Relaxed crystal structures

DyBO3 (P-1), relaxed in r2SCAN:
{"group": "P-1", "cell": {"a": 7.183, "b": 8.959, "c": 9.802, "alpha": 81.4, "beta": 85.72, "gamma": 77.14}, "sites": [["Dy", "2i", 0.066, 0.0591, 0.1579], ["Dy", "2i", 0.074, 0.5562, 0.6559], ["Dy", "2i", 0.2383, 0.9404, 0.5283], ["Dy", "2i", 0.2508, 0.4557, 0.0209], ["Dy", "2i", 0.4006, 0.0652, 0.8294], ["Dy", "2i", 0.4008, 0.5692, 0.3373], ["B", "2i", 0.0221, 0.2154, 0.5766], ["B", "2i", 0.0333, 0.7212, 0.1146], ["B", "2i", 0.2804, 0.7172, 0.8077], ["B", "2i", 0.3332, 0.2292, 0.294], ["B", "2i", 0.3837, 0.2429, 0.5518], ["B", "2i", 0.3922, 0.7471, 0.0522], ["O", "2i", 0.0283, 0.1877, 0.4279], ["O", "2i", 0.0467, 0.4045, 0.8739], ["O", "2i", 0.0658, 0.1315, 0.9162], ["O", "2i", 0.0658, 0.9043, 0.3512], ["O", "2i", 0.0713, 0.6277, 0.4133], ["O", "2i", 0.0932, 0.6842, 0.8661], ["O", "2i", 0.2271, 0.1771, 0.6269], ["O", "2i", 0.2305, 0.6831, 0.1357], ["O", "2i", 0.2543, 0.3839, 0.2621], ["O", "2i", 0.2537, 0.8831, 0.7648], ["O", "2i", 0.3342, 0.134, 0.197], ["O", "2i", 0.345, 0.6284, 0.6952], ["O", "2i", 0.3466, 0.4082, 0.536], ["O", "2i", 0.3497, 0.9114, 0.0353], ["O", "2i", 0.4179, 0.165, 0.4192], ["O", "2i", 0.4187, 0.6614, 0.9276], ["O", "2i", 0.4378, 0.3159, 0.8693], ["O", "2i", 0.4441, 0.8203, 0.3723]]}
